Relaxed structures: Fm-3m HfB12(111) on Fm-3m Cu(111)

3 cells of HfB12(111) on 13 of Cu(111), with [11-2] along [3-41]; the film is strained by +0.9% and +0.9% in the plane and −0.1% along its normal. The learned potential PET-MAD placed the film on the substrate, for up to three pairs of terminations. DFT then relaxed up to 6 Å on each side of the interface, with the rest of the substrate held and the rest of the film rigid, and the same atoms of each slab alone.

The interface (108 B, 78 Cu and 9 Hf atoms), relaxed in r2SCAN+rVV10:
195
Lattice="-2.5239 8.7432 0 -6.3098 -6.5574 0 0 0 38.4" pbc="T T F"
Cu -6.309 -3.648 7.625
Cu -3.785 -3.648 7.625
Cu -7.571 -1.462 7.625
Cu -5.047 -1.462 7.625
Cu -2.523 -1.462 7.625
Cu -6.309 0.724 7.625
Cu -3.785 0.724 7.625
Cu -1.261 0.724 7.625
Cu -7.571 2.909 7.625
Cu -5.047 2.909 7.625
Cu -2.523 2.909 7.625
Cu -3.785 5.095 7.625
Cu -2.523 7.281 7.625
Cu -6.31 -5.106 9.652
Cu -5.048 -2.92 9.652
Cu -6.31 -0.734 9.652
Cu -3.786 -0.734 9.652
Cu -1.262 -0.734 9.652
Cu -7.572 1.452 9.652
Cu -5.048 1.452 9.652
Cu -2.524 1.452 9.652
Cu -6.31 3.638 9.652
Cu -3.786 3.638 9.652
Cu -1.262 3.638 9.652
Cu -5.048 5.823 9.652
Cu -2.524 5.823 9.652
Cu -5.043 -4.369 11.685
Cu -6.305 -2.184 11.685
Cu -3.781 -2.184 11.685
Cu -7.567 0.002 11.685
Cu -5.043 0.002 11.685
Cu -2.519 0.002 11.685
Cu -8.829 2.188 11.685
Cu -6.305 2.188 11.685
Cu -3.781 2.188 11.685
Cu -1.257 2.188 11.685
Cu -5.043 4.374 11.685
Cu -2.519 4.374 11.685
Cu -3.781 6.559 11.685
Cu -6.316 -3.633 13.742
Cu -3.785 -3.642 13.743
Cu -5.052 -1.451 13.744
Cu -2.536 -1.45 13.726
Cu -7.568 -1.439 13.738
Cu -6.306 0.737 13.741
Cu -3.789 0.742 13.739
Cu -1.274 0.737 13.741
Cu -7.58 2.926 13.737
Cu -5.055 2.922 13.74
Cu -2.518 2.926 13.739
Cu -3.784 5.103 13.729
Cu -2.524 7.305 13.727
Cu -6.33 -5.069 15.794
Cu -5.042 -2.918 15.793
Cu -6.291 -0.718 15.817
Cu -3.8 -0.691 15.784
Cu -1.283 -0.737 15.761
Cu -7.554 1.481 15.782
Cu -5.045 1.478 15.808
Cu -2.523 1.501 15.809
Cu -6.332 3.643 15.811
Cu -3.795 3.646 15.785
Cu -1.246 3.686 15.797
Cu -5.018 5.85 15.763
Cu -2.537 5.878 15.763
Cu -3.756 -2.194 17.739
Cu -0.05 -0.003 17.735
Cu -2.515 4.44 17.744
Cu -7.556 -0.007 17.792
Cu -2.514 0.051 17.799
Cu -5.084 4.384 17.791
Cu -5.144 -4.455 17.91
Cu -6.185 -2.2 17.913
Cu -5.071 0.03 17.906
Cu -6.283 2.212 17.901
Cu -3.784 2.175 17.895
Cu -1.3 2.333 17.907
Cu -3.793 6.571 18.108
B -4.585 -3.204 19.542
B -0.488 1.21 19.536
B -4.68 3.209 19.548
B -1.241 4.203 19.548
B -2.95 -2.701 19.614
B -2.551 -0.985 19.624
B -0.879 -0.452 19.608
B -3.726 0.281 19.556
B -6.743 0.919 19.558
B -4.183 4.855 19.619
B -2.488 5.369 19.622
B -2.109 7.085 19.629
B -5.136 -4.906 20.019
B -5.791 -1.983 20.026
B -5.345 -0.243 20.013
B -3.415 2.061 19.994
B -1.687 2.545 20.012
B -6.381 2.579 20.003
B -6.721 -4.574 21.091
B -5.292 -3.528 21.097
B -6.914 -2.82 21.099
B -1.54 -1.199 21.079
B -4.175 0.93 21.102
B -5.947 0.991 21.104
B -5.01 2.493 21.097
B -4.486 5.832 21.079
B -2.794 6.322 21.084
Hf -3.038 3.93 21.743
Hf -3.922 -1.503 21.761
Hf -8.185 1.978 21.752
B -4.318 -4.018 22.452
B -6.966 -1.727 22.453
B -1.801 -0.305 22.463
B -6.506 0.064 22.456
B -3.094 0.899 22.456
B -1.319 1.391 22.452
B -5.525 3.438 22.457
B -5.136 5.164 22.462
B -1.881 6.094 22.465
B -5.07 -4.862 23.905
B -4.645 -3.13 23.909
B -2.93 -2.635 23.909
B -5.859 -1.959 23.907
B -2.521 -0.998 23.91
B -0.811 -0.502 23.907
B -5.429 -0.228 23.905
B -3.808 0.238 23.905
B -6.716 1.008 23.909
B -0.382 1.23 23.905
B -3.383 1.97 23.909
B -1.668 2.466 23.909
B -6.307 2.645 23.91
B -4.597 3.141 23.907
B -1.259 4.102 23.91
B -4.167 4.873 23.905
B -2.546 5.338 23.905
B -2.121 7.07 23.909
B -3.644 -3.375 25.353
B -6.147 -0.969 25.351
B -2.809 -0.005 25.35
B -7.43 0.268 25.353
B -1.099 0.489 25.351
B -2.382 1.725 25.353
B -6.595 3.638 25.35
B -4.885 4.132 25.351
B -1.547 5.095 25.35
Hf -6.302 -3.636 26.032
Hf -5.04 1.464 26.032
Hf -3.778 6.564 26.032
B -3.915 -2.436 26.705
B -5.197 -1.202 26.703
B -3.489 -0.709 26.701
B -0.15 0.255 26.703
B -7.701 1.207 26.705
B -2.653 2.664 26.705
B -7.275 2.934 26.701
B -3.936 3.898 26.703
B -2.227 4.391 26.701
B -5.035 -4.822 28.148
B -4.628 -3.178 28.149
B -5.913 -1.944 28.148
B -2.492 -0.956 28.148
B -0.865 -0.486 28.148
B -3.773 0.278 28.148
B -3.366 1.922 28.149
B -6.278 2.687 28.148
B -4.651 3.157 28.148
B -1.23 4.144 28.148
B -2.511 5.378 28.148
B -2.104 7.023 28.149
B -2.921 -2.687 28.153
B -5.487 -0.219 28.152
B -6.707 0.956 28.153
B -0.439 1.239 28.152
B -1.659 2.413 28.153
B -4.225 4.882 28.152
B -5.739 -5.578 29.619
B -4.898 -2.174 29.616
B -3.222 -1.69 29.619
B -4.478 -0.478 29.619
B -7.008 1.953 29.619
B -3.636 2.926 29.616
B -1.96 3.41 29.619
B -3.216 4.622 29.619
B -2.374 8.026 29.616
Hf -7.155 -0.719 29.962
Hf -2.107 0.739 29.962
Hf -5.893 4.382 29.962
B -7.2 -3.411 30.85
B -5.658 -2.966 30.849
B -2.153 -1.954 30.85
B -5.939 1.689 30.85
B -4.396 2.134 30.849
B -3.134 7.234 30.849
B -6.044 -4.521 30.851
B -4.782 0.579 30.851
B -3.52 5.679 30.851

The strained slab of Fm-3m HfB12(111) alone (108 B and 9 Hf atoms), relaxed in r2SCAN+rVV10:
117
Lattice="-2.5239 8.7432 0 -6.3098 -6.5574 0 0 0 25.6" pbc="T T F"
B -3.014 -2.614 7.108
B -2.586 -0.991 7.082
B -0.776 -0.476 7.13
B -4.167 4.798 7.086
B -2.544 5.283 7.097
B -2.08 7.073 7.071
B -4.6 -3.212 7.245
B -3.732 0.291 7.214
B -6.73 0.924 7.206
B -0.439 1.184 7.248
B -4.688 3.175 7.205
B -1.268 4.157 7.225
B -5.145 -4.928 7.653
B -5.763 -1.991 7.703
B -5.324 -0.254 7.689
B -3.431 2.062 7.658
B -6.374 2.546 7.653
B -1.694 2.559 7.652
B -1.566 -1.204 8.595
B -4.499 5.805 8.585
B -2.795 6.326 8.581
B -6.742 -4.563 8.775
B -5.309 -3.544 8.781
B -6.913 -2.826 8.769
B -4.202 0.893 8.771
B -5.959 1.017 8.764
B -4.98 2.468 8.767
Hf -3.966 -1.525 9.511
Hf -8.17 2.026 9.49
Hf -3.001 3.859 9.504
B -1.92 6.098 10.044
B -4.312 -4.045 10.093
B -6.973 -1.714 10.088
B -1.803 -0.343 10.056
B -6.534 0.066 10.085
B -3.099 0.87 10.093
B -1.349 1.378 10.095
B -5.514 3.438 10.09
B -5.12 5.17 10.051
B -5.074 -4.872 11.537
B -4.649 -3.139 11.54
B -2.934 -2.644 11.541
B -5.862 -1.968 11.538
B -2.525 -1.007 11.542
B -0.815 -0.511 11.538
B -5.433 -0.237 11.537
B -3.812 0.229 11.537
B -6.72 0.999 11.541
B -0.385 1.22 11.537
B -3.387 1.961 11.54
B -1.672 2.456 11.541
B -6.311 2.635 11.542
B -4.601 3.132 11.538
B -1.263 4.093 11.542
B -4.171 4.864 11.537
B -2.55 5.329 11.537
B -2.125 7.061 11.54
B -3.648 -3.384 12.985
B -6.151 -0.978 12.983
B -2.813 -0.014 12.982
B -7.434 0.259 12.985
B -1.103 0.479 12.983
B -2.386 1.716 12.985
B -6.599 3.629 12.982
B -4.889 4.122 12.983
B -1.551 5.086 12.982
Hf -6.306 -3.645 13.663
Hf -5.044 1.455 13.663
Hf -3.782 6.555 13.663
B -3.919 -2.445 14.337
B -5.201 -1.211 14.335
B -3.493 -0.718 14.333
B -0.153 0.246 14.335
B -7.705 1.198 14.337
B -2.657 2.655 14.337
B -7.279 2.925 14.333
B -3.939 3.889 14.335
B -2.231 4.382 14.333
B -5.039 -4.831 15.779
B -4.632 -3.187 15.781
B -2.925 -2.696 15.785
B -5.917 -1.953 15.78
B -2.496 -0.965 15.779
B -0.869 -0.496 15.78
B -5.491 -0.228 15.784
B -3.777 0.269 15.779
B -6.711 0.947 15.785
B -0.443 1.229 15.784
B -3.37 1.913 15.781
B -1.663 2.404 15.785
B -6.282 2.678 15.779
B -4.655 3.147 15.78
B -1.234 4.135 15.779
B -4.229 4.872 15.784
B -2.515 5.369 15.779
B -2.108 7.013 15.781
B -4.902 -2.183 17.248
B -3.64 2.917 17.248
B -2.378 8.017 17.248
B -5.743 -5.587 17.25
B -3.226 -1.699 17.251
B -4.481 -0.487 17.25
B -7.012 1.944 17.251
B -1.964 3.401 17.251
B -3.219 4.613 17.25
Hf -7.159 -0.728 17.593
Hf -2.111 0.729 17.593
Hf -5.897 4.372 17.593
B -6.048 -4.53 18.483
B -7.204 -3.42 18.481
B -5.662 -2.975 18.481
B -2.156 -1.963 18.481
B -4.786 0.57 18.483
B -5.942 1.68 18.481
B -4.4 2.125 18.481
B -3.524 5.67 18.483
B -3.138 7.225 18.481

The interface (108 B, 78 Cu and 9 Hf atoms), relaxed in r2SCAN+rVV10:
195
Lattice="-2.5239 8.7432 0 -6.3098 -6.5574 0 0 0 38.4" pbc="T T F"
Cu -6.309 -3.648 7.518
Cu -3.785 -3.648 7.518
Cu -7.571 -1.462 7.518
Cu -5.047 -1.462 7.518
Cu -2.523 -1.462 7.518
Cu -6.309 0.724 7.518
Cu -3.785 0.724 7.518
Cu -1.261 0.724 7.518
Cu -7.571 2.909 7.518
Cu -5.047 2.909 7.518
Cu -2.523 2.909 7.518
Cu -3.785 5.095 7.518
Cu -2.523 7.281 7.518
Cu -6.31 -5.106 9.546
Cu -5.048 -2.92 9.546
Cu -6.31 -0.734 9.546
Cu -3.786 -0.734 9.546
Cu -1.262 -0.734 9.546
Cu -7.572 1.452 9.546
Cu -5.048 1.452 9.546
Cu -2.524 1.452 9.546
Cu -6.31 3.638 9.546
Cu -3.786 3.638 9.546
Cu -1.262 3.638 9.546
Cu -5.048 5.823 9.546
Cu -2.524 5.823 9.546
Cu -5.043 -4.369 11.578
Cu -6.305 -2.184 11.578
Cu -3.781 -2.184 11.578
Cu -7.567 0.002 11.578
Cu -5.043 0.002 11.578
Cu -2.519 0.002 11.578
Cu -8.829 2.188 11.578
Cu -6.305 2.188 11.578
Cu -3.781 2.188 11.578
Cu -1.257 2.188 11.578
Cu -5.043 4.374 11.578
Cu -2.519 4.374 11.578
Cu -3.781 6.559 11.578
Cu -6.312 -3.615 13.64
Cu -3.791 -3.644 13.643
Cu -2.502 -1.468 13.622
Cu -7.559 -1.413 13.616
Cu -5.027 -1.449 13.636
Cu -6.301 0.746 13.629
Cu -3.771 0.741 13.621
Cu -1.264 0.744 13.63
Cu -7.596 2.92 13.619
Cu -5.046 2.919 13.619
Cu -2.523 2.937 13.62
Cu -3.778 5.106 13.633
Cu -2.522 7.3 13.626
Cu -6.377 3.594 15.65
Cu -1.296 3.764 15.65
Cu -6.346 -5.052 15.682
Cu -5.048 -2.892 15.711
Cu -6.276 -0.685 15.68
Cu -3.693 -0.725 15.65
Cu -1.238 -0.679 15.678
Cu -7.567 1.447 15.675
Cu -5.008 1.466 15.665
Cu -2.53 1.528 15.668
Cu -3.824 3.64 15.672
Cu -5.051 5.812 15.696
Cu -2.563 5.872 15.678
Cu -4.779 -0.071 17.648
Cu -2.326 0.237 17.744
Cu -6.253 1.934 17.742
Cu -1.317 2.514 17.657
Cu -5.286 4.212 17.657
Cu -2.81 4.487 17.742
Cu -5.13 -4.33 17.76
Cu -3.748 -2.222 17.766
Cu -6.27 -2.084 17.758
Cu -7.687 -0.136 17.775
Cu -8.64 2.215 17.766
Cu -3.881 6.778 17.791
Cu -3.8 2.223 17.885
B -6.496 -4.62 19.369
B -5.784 -0.782 19.377
B -0.943 0.308 19.442
B -6.829 0.689 19.437
B -5.168 0.87 19.449
B -1.926 1.663 19.439
B -4.231 4.08 19.438
B -5.35 5.444 19.376
B -3.564 5.617 19.448
Hf -3.142 -0.546 20.276
Hf -6.462 3.043 20.268
Hf -1.702 4.133 20.263
B -5.715 -3.712 20.637
B -3.999 -3.08 20.64
B -5.395 -1.903 20.64
B -7.814 0.865 20.808
B -4.484 1.485 20.847
B -2.792 1.951 20.844
B -4.034 3.189 20.843
B -2.908 6.374 20.812
B -3.117 8.118 20.807
B -7.646 -0.485 22.041
B -4.176 6.903 22.039
B -5.414 -4.667 22.117
B -3.314 -2.326 22.105
B -6.392 -1.682 22.108
B -8.35 2.393 22.052
B -6.708 -3.441 22.188
B -4.689 -1.176 22.213
B -6.249 4.688 22.203
B -1.268 -0.161 22.317
B -4.243 0.466 22.27
B -2.513 0.972 22.294
B -7.086 1.219 22.322
B -5.483 1.736 22.288
B -2.034 2.684 22.257
B -5.056 3.478 22.256
B -3.339 3.922 22.303
B -2.985 5.574 22.333
B -4.806 -3.91 23.628
B -6.025 -2.585 23.62
B -4.267 -2.198 23.629
B -3.524 1.214 23.701
B -8.147 1.528 23.66
B -4.753 2.492 23.694
B -3.032 2.912 23.699
B -2.167 6.339 23.66
B -3.518 7.496 23.654
Hf -5.873 0.015 24.343
Hf -0.825 1.472 24.343
Hf -4.611 5.115 24.343
B -6.98 -2.417 25.025
B -3.643 -1.452 25.021
B -1.932 -0.96 25.025
B -3.213 0.276 25.022
B -7.428 2.191 25.021
B -5.718 2.683 25.025
B -2.381 3.648 25.021
B -6.999 3.919 25.022
B -1.951 5.376 25.022
B -5.473 -4.574 26.468
B -6.691 -3.407 26.466
B -3.356 -2.445 26.465
B -6.26 -1.678 26.47
B -4.64 -1.207 26.469
B -7.545 -0.44 26.465
B -1.212 -0.221 26.47
B -4.211 0.526 26.468
B -2.497 1.017 26.465
B -7.142 1.198 26.465
B -5.428 1.693 26.466
B -8.426 2.436 26.469
B -2.094 2.655 26.465
B -4.998 3.422 26.47
B -3.378 3.893 26.469
B -6.283 4.66 26.465
B -2.949 5.626 26.468
B -4.167 6.793 26.466
B -2.658 -1.709 27.927
B -7.274 -1.443 27.888
B -3.934 -0.475 27.931
B -2.226 0.014 27.888
B -6.444 1.934 27.927
B -7.72 3.168 27.931
B -1.396 3.391 27.927
B -6.012 3.657 27.888
B -2.672 4.625 27.931
Hf -4.988 -2.857 28.474
Hf -3.726 2.243 28.474
Hf -2.464 7.343 28.474
B -6.571 -0.714 29.203
B -1.523 0.744 29.203
B -5.309 4.387 29.203
B -6.155 -5.39 29.33
B -4.893 -0.29 29.33
B -6.229 0.98 29.324
B -1.181 2.437 29.324
B -3.631 4.81 29.33
B -4.967 6.08 29.324
B -5.255 -4.372 30.639
B -6.482 -3.205 30.619
B -5.961 -1.529 30.59
B -7.398 -0.141 30.61
B -0.913 -0.072 30.59
B -3.993 0.728 30.639
B -2.35 1.316 30.61
B -5.22 1.895 30.619
B -4.699 3.571 30.59
B -6.136 4.959 30.61
B -2.731 5.828 30.639
B -3.958 6.995 30.619
B -3.125 -2.168 30.928
B -4.367 -0.983 30.921
B -6.911 1.475 30.928
B -8.153 2.66 30.921
B -1.863 2.932 30.928
B -3.105 4.117 30.921

The strained slab of Fm-3m HfB12(111) alone (108 B and 9 Hf atoms), relaxed in r2SCAN+rVV10:
117
Lattice="-2.5239 8.7432 0 -6.3098 -6.5574 0 0 0 25.6" pbc="T T F"
B -5.109 0.802 7.073
B -1.884 1.758 7.063
B -4.32 4.084 7.062
B -5.418 5.236 7.141
B -6.646 -4.434 7.152
B -5.563 -0.725 7.162
B -6.663 0.513 7.18
B -0.86 0.553 7.174
B -3.796 5.577 7.163
Hf -3.094 -0.427 7.881
Hf -6.406 2.97 7.888
Hf -1.822 4.138 7.881
B -5.758 -3.608 8.284
B -4.056 -3.166 8.279
B -5.283 -1.904 8.294
B -7.816 0.75 8.348
B -3.012 6.442 8.345
B -2.806 1.975 8.446
B -4.038 3.182 8.444
B -3.021 8.184 8.356
B -4.473 1.511 8.451
B -7.646 -0.507 9.645
B -4.203 6.938 9.621
B -5.384 -4.638 9.687
B -3.355 -2.289 9.655
B -6.386 -1.704 9.688
B -8.327 2.422 9.654
B -6.709 -3.444 9.833
B -4.698 -1.147 9.861
B -1.237 -0.138 9.891
B -4.235 0.487 9.886
B -2.495 0.988 9.88
B -7.099 1.196 9.891
B -5.5 1.74 9.875
B -2.036 2.704 9.866
B -5.059 3.482 9.872
B -3.342 3.948 9.886
B -6.235 4.703 9.853
B -3.013 5.608 9.899
B -4.823 -3.898 11.227
B -6.019 -2.571 11.224
B -4.256 -2.2 11.223
B -8.157 1.546 11.242
B -2.161 6.349 11.242
B -3.526 7.497 11.235
B -3.498 1.232 11.3
B -4.764 2.474 11.294
B -3.053 2.938 11.296
Hf -5.874 0.022 11.938
Hf -0.826 1.48 11.938
Hf -4.612 5.123 11.938
B -6.981 -2.41 12.62
B -3.644 -1.445 12.617
B -1.933 -0.953 12.62
B -3.214 0.283 12.617
B -7.43 2.198 12.617
B -5.719 2.69 12.62
B -2.382 3.655 12.617
B -7 3.926 12.617
B -1.952 5.383 12.617
B -5.475 -4.567 14.063
B -6.692 -3.4 14.062
B -3.357 -2.438 14.06
B -6.261 -1.671 14.065
B -4.642 -1.2 14.064
B -7.546 -0.433 14.06
B -1.213 -0.214 14.065
B -4.213 0.533 14.063
B -2.498 1.024 14.06
B -7.143 1.205 14.06
B -5.43 1.701 14.062
B -8.428 2.443 14.064
B -2.095 2.662 14.06
B -4.999 3.429 14.065
B -3.38 3.901 14.064
B -6.284 4.667 14.06
B -2.951 5.634 14.063
B -4.168 6.801 14.062
B -2.659 -1.702 15.522
B -7.276 -1.436 15.483
B -3.936 -0.467 15.527
B -2.228 0.021 15.483
B -6.445 1.941 15.522
B -7.721 3.176 15.527
B -1.397 3.398 15.522
B -6.014 3.664 15.483
B -2.674 4.633 15.527
Hf -4.989 -2.85 16.07
Hf -3.727 2.251 16.07
Hf -2.465 7.351 16.07
B -6.573 -0.706 16.799
B -1.525 0.751 16.799
B -5.311 4.394 16.799
B -6.157 -5.383 16.925
B -4.895 -0.283 16.925
B -6.231 0.987 16.919
B -1.183 2.444 16.919
B -3.633 4.817 16.925
B -4.969 6.087 16.919
B -5.257 -4.365 18.235
B -6.484 -3.198 18.214
B -5.962 -1.522 18.186
B -7.399 -0.134 18.205
B -0.914 -0.065 18.186
B -3.995 0.735 18.235
B -2.351 1.323 18.205
B -5.222 1.902 18.214
B -4.7 3.578 18.186
B -6.137 4.966 18.205
B -2.733 5.835 18.235
B -3.96 7.002 18.214
B -3.127 -2.161 18.523
B -4.368 -0.976 18.517
B -6.912 1.482 18.523
B -8.154 2.667 18.517
B -1.865 2.939 18.523
B -3.106 4.125 18.517
